CsCu2F3 (Immm)

This crystal was built from RbAg2Cl3 (Immm; itself a constructed crystal) by replacing Rb by Cs, then replacing Cl by F, then replacing Ag by Cu.

How was it computed?
Our DFT code relaxed the cell in r2SCAN, with our DFT code's soft PAW datasets, plane waves to 500 eV, Gaussian smearing of 0.1 eV. That geometry also served for G0W0@r2SCAN (VASP).

Computing times, on virtual CPUs of a shared AMD EPYC server
Method | k-points | One run
r2SCAN (our DFT code) | 9×9×9 | 75 s on 1 CPU
DD-r2SCANH (our DFT code) | 5×5×5 | 54 s on 2 CPUs
HSE06 (our DFT code) | 9×9×9 | 48 s on 8 CPUs
G0W0@r2SCAN (VASP) | 4×4×4 | not given
evGW0@r2SCAN (VASP) | 4×4×4 | not given
One run is the wall time to compute the 6-atom cell from scratch, at fixed geometry with those k-points, plus any analysis of its bands, orbitals and charges, which differs between methods. One run of DD-r2SCANH (our DFT code) leaves out the run for its permittivity.

The cell's proportions changed by 49% as it relaxed. A machine-learned potential finds that this structure, once disturbed, distorts and gains at least 47 meV per atom. The G0W0@r2SCAN gap is rough, as its basis and k-mesh aren't fully converged.

Where are the atoms?
The crystal is orthorhombic (Immm). Its primitive cell in extended XYZ format, in Å:
6
Lattice="-4.5935 0 0 0 3.8533 0 2.2967 -1.9266 -5.6937" pbc="T T T"
F -2.297 1.927 0
F 0 1.927 -3.281
F -2.297 0 -2.413
Cs 0 0 0
Cu -2.297 1.927 -2.162
Cu 0 0 -3.532

What does the calculation predict?
Method | Band gap (eV) | Formation energy (eV/atom) | Volume per atom (Å³) | Harmonic-mean electron mass (m_e)
r2SCAN | 0.43 | −1.642 | 16.80 | 0.615
G0W0@r2SCAN | 1.99 | n/a | n/a | n/a

In r2SCAN the gap is indirect; the valence edge is mainly Cu d; the conduction edge is mainly Cu d and Cu s. The self-consistent evGW0@r2SCAN in the program VASP gives a band gap of 2.39 eV. The hybrid DD-r2SCANH in our DFT code disagrees on the band gap, giving 3.35 eV. Local-orbital WC in the program SIESTA has no result, as it relaxes the crystal to another structure. r2SCAN+SOC in our DFT code has no result, as its electronic state failed the program's own checks.

What is known of its stability?
At 0 K, r2SCAN finds it unstable, with imaginary vibration at the zone centre (down to 37i cm⁻¹), though the hybrid HSE06 in our DFT code finds no imaginary vibration at the zone centre.